Relaxed structures from a DFT study of CH3OH adsorbed on Al-terminated θ-CuAl2(001)

They can include metastable forms and reference structures, such as a clean host or a free molecule. Learned potentials proposed many of the starting structures, and made any amorphous part.

A slab (Al64CCu24H4O), relaxed in rev-vdW-DF2 with the first 48 atoms held:
94
Lattice="12.0884 0 0 0 12.0884 0 0 0 25" pbc="T T F"
Al 3.979 0.957 6
Al 10.023 0.957 6
Al 0.957 2.065 6
Al 7.001 2.065 6
Al 5.088 3.979 6
Al 11.132 3.979 6
Al 2.065 5.088 6
Al 8.11 5.088 6
Al 3.979 7.001 6
Al 10.023 7.001 6
Al 0.957 8.11 6
Al 7.001 8.11 6
Al 5.088 10.023 6
Al 11.132 10.023 6
Al 2.065 11.132 6
Al 8.11 11.132 6
Cu 0 0 7.218
Cu 6.044 0 7.218
Cu 3.022 3.022 7.218
Cu 9.066 3.022 7.218
Cu 0 6.044 7.218
Cu 6.044 6.044 7.218
Cu 3.022 9.066 7.218
Cu 9.066 9.066 7.218
Al 2.065 0.957 8.435
Al 8.11 0.957 8.435
Al 5.088 2.065 8.435
Al 11.132 2.065 8.435
Al 0.957 3.979 8.435
Al 7.001 3.979 8.435
Al 3.979 5.088 8.435
Al 10.023 5.088 8.435
Al 2.065 7.001 8.435
Al 8.11 7.001 8.435
Al 5.088 8.11 8.435
Al 11.132 8.11 8.435
Al 0.957 10.023 8.435
Al 7.001 10.023 8.435
Al 3.979 11.132 8.435
Al 10.023 11.132 8.435
Cu 0 0 9.653
Cu 6.044 0 9.653
Cu 3.022 3.022 9.653
Cu 9.066 3.022 9.653
Cu 0 6.044 9.653
Cu 6.044 6.044 9.653
Cu 3.022 9.066 9.653
Cu 9.066 9.066 9.653
Al 3.966 0.95 10.817
Al 10.008 0.953 10.821
Al 0.944 2.091 10.814
Al 6.983 2.083 10.813
Al 5.087 3.979 10.83
Al 11.146 3.984 10.824
Al 2.077 5.102 10.809
Al 8.117 5.1 10.816
Al 3.96 6.986 10.807
Al 10.01 6.99 10.808
Al 6.977 8.123 10.813
Al 5.082 10.009 10.824
Al 11.147 10.007 10.812
Al 2.076 11.145 10.809
Al 8.113 11.147 10.82
Al 0.963 8.104 10.874
Cu 12.072 0.03 12.115
Cu 3.024 3.024 12.121
Cu 9.069 3.031 12.125
Cu 6.043 6.041 12.119
Cu 0.013 6.074 12.14
Cu 2.991 9.048 12.14
Cu 9.035 9.082 12.115
Cu 6.032 12.087 12.124
Al 2.083 0.936 13.101
Al 8.123 0.941 13.106
Al 5.119 2.098 13.104
Al 11.185 2.142 13.094
Al 0.961 3.994 13.124
Al 6.974 3.95 13.106
Al 9.996 5.131 13.104
Al 3.916 5.153 13.088
Al 8.133 6.979 13.098
Al 5.084 8.111 13.104
Al 11.1 8.171 13.086
Al 0.893 10.049 13.088
Al 6.931 9.98 13.098
Al 3.93 11.157 13.101
Al 9.977 11.176 13.096
Al 2.065 6.981 13.261
H 0.837 8.107 15.035
O 1.574 7.437 15.144
H 2.923 8.915 15.803
H 3.376 7.2 16.1
C 2.554 7.924 16.105
H 2.085 7.963 17.096

A slab (Al64CCu24H4O), relaxed in rev-vdW-DF2 with the first 48 atoms held:
94
Lattice="12.0884 0 0 0 12.0884 0 0 0 25" pbc="T T F"
Al 3.979 0.957 6
Al 10.023 0.957 6
Al 0.957 2.065 6
Al 7.001 2.065 6
Al 5.088 3.979 6
Al 11.132 3.979 6
Al 2.065 5.088 6
Al 8.11 5.088 6
Al 3.979 7.001 6
Al 10.023 7.001 6
Al 0.957 8.11 6
Al 7.001 8.11 6
Al 5.088 10.023 6
Al 11.132 10.023 6
Al 2.065 11.132 6
Al 8.11 11.132 6
Cu 0 0 7.218
Cu 6.044 0 7.218
Cu 3.022 3.022 7.218
Cu 9.066 3.022 7.218
Cu 0 6.044 7.218
Cu 6.044 6.044 7.218
Cu 3.022 9.066 7.218
Cu 9.066 9.066 7.218
Al 2.065 0.957 8.435
Al 8.11 0.957 8.435
Al 5.088 2.065 8.435
Al 11.132 2.065 8.435
Al 0.957 3.979 8.435
Al 7.001 3.979 8.435
Al 3.979 5.088 8.435
Al 10.023 5.088 8.435
Al 2.065 7.001 8.435
Al 8.11 7.001 8.435
Al 5.088 8.11 8.435
Al 11.132 8.11 8.435
Al 0.957 10.023 8.435
Al 7.001 10.023 8.435
Al 3.979 11.132 8.435
Al 10.023 11.132 8.435
Cu 0 0 9.653
Cu 6.044 0 9.653
Cu 3.022 3.022 9.653
Cu 9.066 3.022 9.653
Cu 0 6.044 9.653
Cu 6.044 6.044 9.653
Cu 3.022 9.066 9.653
Cu 9.066 9.066 9.653
Al 3.961 0.939 10.813
Al 10.01 0.933 10.813
Al 0.944 2.073 10.816
Al 6.986 2.069 10.82
Al 5.091 3.963 10.821
Al 11.142 3.966 10.808
Al 2.06 5.102 10.824
Al 8.125 5.103 10.812
Al 3.953 6.988 10.814
Al 0.943 8.121 10.809
Al 6.988 8.12 10.808
Al 5.094 10.01 10.817
Al 11.147 10.005 10.807
Al 2.065 11.131 10.83
Al 8.124 11.126 10.824
Al 10.028 7.007 10.874
Cu 3.013 3.025 12.124
Cu 9.051 2.992 12.115
Cu 6.014 6.028 12.115
Cu 12.058 6.057 12.14
Cu 9.085 9.036 12.14
Cu 3.02 9.068 12.121
Cu 0.004 12.087 12.119
Cu 6.045 12.076 12.124
Al 2.094 0.929 13.106
Al 8.152 0.888 13.099
Al 5.103 2.079 13.106
Al 11.154 2.089 13.098
Al 6.956 3.933 13.096
Al 0.914 3.953 13.104
Al 3.902 5.14 13.094
Al 9.96 5.058 13.085
Al 8.082 6.939 13.088
Al 2.05 7.005 13.124
Al 5.109 8.128 13.101
Al 0.891 9.96 13.088
Al 6.975 9.975 13.101
Al 10.021 11.129 13.103
Al 3.946 11.162 13.104
Al 11.15 8.109 13.261
H 10.013 6.891 15.036
O 10.69 7.621 15.144
H 9.234 8.991 15.809
C 10.22 8.604 16.108
H 10.957 9.415 16.106
H 10.174 8.132 17.097

A slab (Al64CCu24H4O), relaxed in rev-vdW-DF2 with the first 48 atoms held:
94
Lattice="12.0884 0 0 0 12.0884 0 0 0 25" pbc="T T F"
Al 3.979 0.957 6
Al 10.023 0.957 6
Al 0.957 2.065 6
Al 7.001 2.065 6
Al 5.088 3.979 6
Al 11.132 3.979 6
Al 2.065 5.088 6
Al 8.11 5.088 6
Al 3.979 7.001 6
Al 10.023 7.001 6
Al 0.957 8.11 6
Al 7.001 8.11 6
Al 5.088 10.023 6
Al 11.132 10.023 6
Al 2.065 11.132 6
Al 8.11 11.132 6
Cu 0 0 7.218
Cu 6.044 0 7.218
Cu 3.022 3.022 7.218
Cu 9.066 3.022 7.218
Cu 0 6.044 7.218
Cu 6.044 6.044 7.218
Cu 3.022 9.066 7.218
Cu 9.066 9.066 7.218
Al 2.065 0.957 8.435
Al 8.11 0.957 8.435
Al 5.088 2.065 8.435
Al 11.132 2.065 8.435
Al 0.957 3.979 8.435
Al 7.001 3.979 8.435
Al 3.979 5.088 8.435
Al 10.023 5.088 8.435
Al 2.065 7.001 8.435
Al 8.11 7.001 8.435
Al 5.088 8.11 8.435
Al 11.132 8.11 8.435
Al 0.957 10.023 8.435
Al 7.001 10.023 8.435
Al 3.979 11.132 8.435
Al 10.023 11.132 8.435
Cu 0 0 9.653
Cu 6.044 0 9.653
Cu 3.022 3.022 9.653
Cu 9.066 3.022 9.653
Cu 0 6.044 9.653
Cu 6.044 6.044 9.653
Cu 3.022 9.066 9.653
Cu 9.066 9.066 9.653
Al 3.984 0.942 10.823
Al 10.008 0.942 10.812
Al 0.953 2.081 10.821
Al 6.99 2.079 10.808
Al 5.1 3.971 10.816
Al 11.147 3.976 10.82
Al 2.083 5.105 10.813
Al 8.123 5.112 10.813
Al 3.979 7.002 10.83
Al 10.009 7.007 10.824
Al 0.951 8.122 10.817
Al 6.986 8.128 10.807
Al 5.102 10.012 10.81
Al 11.145 10.012 10.808
Al 2.091 11.144 10.814
Al 8.104 11.126 10.874
Cu 0.03 0.016 12.115
Cu 3.031 3.019 12.124
Cu 9.082 3.054 12.114
Cu 6.041 6.045 12.119
Cu -0.001 6.056 12.124
Cu 3.025 9.064 12.121
Cu 9.049 9.097 12.14
Cu 6.075 12.075 12.141
Al 2.141 0.904 13.094
Al 8.171 0.991 13.086
Al 5.13 2.091 13.104
Al 11.176 2.111 13.096
Al 0.941 3.965 13.106
Al 6.978 3.954 13.097
Al 3.95 5.115 13.106
Al 9.979 5.159 13.098
Al 2.098 6.97 13.104
Al 8.11 7.006 13.105
Al 5.154 8.172 13.088
Al 11.158 8.158 13.101
Al 0.936 10.005 13.101
Al 3.993 11.128 13.124
Al 10.048 11.197 13.086
Al 6.983 10.022 13.261
H 8.1 11.264 15.032
O 7.439 10.52 15.143
H 8.937 9.199 15.815
H 7.228 8.712 16.095
C 7.936 9.549 16.107
H 7.956 10.018 17.099

A slab (Al64CCu24H4O), relaxed in rev-vdW-DF2 with the first 48 atoms held:
94
Lattice="12.0884 0 0 0 12.0884 0 0 0 25" pbc="T T F"
Al 3.979 0.957 6
Al 10.023 0.957 6
Al 0.957 2.065 6
Al 7.001 2.065 6
Al 5.088 3.979 6
Al 11.132 3.979 6
Al 2.065 5.088 6
Al 8.11 5.088 6
Al 3.979 7.001 6
Al 10.023 7.001 6
Al 0.957 8.11 6
Al 7.001 8.11 6
Al 5.088 10.023 6
Al 11.132 10.023 6
Al 2.065 11.132 6
Al 8.11 11.132 6
Cu 0 0 7.218
Cu 6.044 0 7.218
Cu 3.022 3.022 7.218
Cu 9.066 3.022 7.218
Cu 0 6.044 7.218
Cu 6.044 6.044 7.218
Cu 3.022 9.066 7.218
Cu 9.066 9.066 7.218
Al 2.065 0.957 8.435
Al 8.11 0.957 8.435
Al 5.088 2.065 8.435
Al 11.132 2.065 8.435
Al 0.957 3.979 8.435
Al 7.001 3.979 8.435
Al 3.979 5.088 8.435
Al 10.023 5.088 8.435
Al 2.065 7.001 8.435
Al 8.11 7.001 8.435
Al 5.088 8.11 8.435
Al 11.132 8.11 8.435
Al 0.957 10.023 8.435
Al 7.001 10.023 8.435
Al 3.979 11.132 8.435
Al 10.023 11.132 8.435
Cu 0 0 9.653
Cu 6.044 0 9.653
Cu 3.022 3.022 9.653
Cu 9.066 3.022 9.653
Cu 0 6.044 9.653
Cu 6.044 6.044 9.653
Cu 3.022 9.066 9.653
Cu 9.066 9.066 9.653
Al 3.966 0.95 10.816
Al 10.008 0.954 10.82
Al 0.944 2.09 10.813
Al 6.983 2.083 10.814
Al 5.087 3.98 10.831
Al 11.146 3.985 10.824
Al 2.08 5.106 10.807
Al 8.116 5.101 10.817
Al 3.965 6.99 10.809
Al 10.01 6.991 10.809
Al 6.975 8.122 10.814
Al 5.082 10.008 10.824
Al 11.147 10.008 10.812
Al 2.076 11.145 10.808
Al 8.113 11.147 10.821
Al 0.963 8.103 10.875
Cu 12.074 0.031 12.115
Cu 3.025 3.025 12.119
Cu 9.067 3.035 12.124
Cu 6.042 6.043 12.12
Cu 0.018 6.075 12.142
Cu 2.992 9.055 12.14
Cu 9.036 9.083 12.115
Cu 6.035 12.086 12.125
Al 2.088 0.935 13.098
Al 8.126 0.943 13.106
Al 5.115 2.093 13.106
Al 11.174 2.134 13.098
Al 6.968 3.948 13.103
Al 0.953 3.982 13.104
Al 9.997 5.137 13.101
Al 3.912 5.153 13.088
Al 8.13 6.983 13.101
Al 5.071 8.104 13.125
Al 11.104 8.174 13.089
Al 6.923 9.97 13.094
Al 0.895 10.054 13.086
Al 3.936 11.159 13.104
Al 9.979 11.178 13.096
Al 2.084 7.005 13.265
H 0.951 8.226 15.041
O 1.628 7.495 15.148
H 0.167 6.134 15.824
H 1.89 5.696 16.102
C 1.159 6.512 16.114
H 1.128 6.981 17.105

A slab (Al64CCu24H4O), relaxed in rev-vdW-DF2 with the first 48 atoms held:
94
Lattice="12.0884 0 0 0 12.0884 0 0 0 25" pbc="T T F"
Al 3.979 0.957 6
Al 10.023 0.957 6
Al 0.957 2.065 6
Al 7.001 2.065 6
Al 5.088 3.979 6
Al 11.132 3.979 6
Al 2.065 5.088 6
Al 8.11 5.088 6
Al 3.979 7.001 6
Al 10.023 7.001 6
Al 0.957 8.11 6
Al 7.001 8.11 6
Al 5.088 10.023 6
Al 11.132 10.023 6
Al 2.065 11.132 6
Al 8.11 11.132 6
Cu 0 0 7.218
Cu 6.044 0 7.218
Cu 3.022 3.022 7.218
Cu 9.066 3.022 7.218
Cu 0 6.044 7.218
Cu 6.044 6.044 7.218
Cu 3.022 9.066 7.218
Cu 9.066 9.066 7.218
Al 2.065 0.957 8.435
Al 8.11 0.957 8.435
Al 5.088 2.065 8.435
Al 11.132 2.065 8.435
Al 0.957 3.979 8.435
Al 7.001 3.979 8.435
Al 3.979 5.088 8.435
Al 10.023 5.088 8.435
Al 2.065 7.001 8.435
Al 8.11 7.001 8.435
Al 5.088 8.11 8.435
Al 11.132 8.11 8.435
Al 0.957 10.023 8.435
Al 7.001 10.023 8.435
Al 3.979 11.132 8.435
Al 10.023 11.132 8.435
Cu 0 0 9.653
Cu 6.044 0 9.653
Cu 3.022 3.022 9.653
Cu 9.066 3.022 9.653
Cu 0 6.044 9.653
Cu 6.044 6.044 9.653
Cu 3.022 9.066 9.653
Cu 9.066 9.066 9.653
Al 3.965 0.955 10.821
Al 10.027 0.963 10.845
Al 0.948 2.085 10.807
Al 6.997 2.076 10.816
Al 5.104 3.967 10.811
Al 11.152 3.973 10.813
Al 2.074 5.094 10.819
Al 8.131 5.097 10.818
Al 3.971 6.988 10.812
Al 10.021 6.989 10.822
Al 0.94 8.132 10.808
Al 6.99 8.123 10.817
Al 5.098 10.016 10.82
Al 11.139 10.024 10.817
Al 2.074 11.154 10.816
Al 8.129 11.153 10.812
Cu 6.041 0.004 12.123
Cu 12.084 0.015 12.123
Cu 3.016 3.041 12.131
Cu 9.079 3.019 12.125
Cu 0.019 6.045 12.135
Cu 6.063 6.047 12.122
Cu 3.025 9.088 12.122
Cu 9.065 9.069 12.121
Al 2.137 6.985 13.048
Al 8.138 0.927 13.109
Al 2.065 0.966 13.118
Al 5.114 2.098 13.104
Al 11.26 2.192 13.071
Al 6.98 3.944 13.1
Al 3.99 5.118 13.099
Al 10.017 5.102 13.112
Al 8.162 6.965 13.097
Al 5.118 8.139 13.104
Al 11.16 8.148 13.101
Al 0.923 10.008 13.1
Al 6.971 9.997 13.099
Al 3.928 11.197 13.094
Al 9.992 11.161 13.111
Al 1.06 4.089 13.262
O 1.103 4.159 15.294
H 0.395 3.498 15.481
H 0.009 5.858 15.902
H 1.804 5.974 15.949
C 0.941 5.33 16.151
H 0.945 5.004 17.198
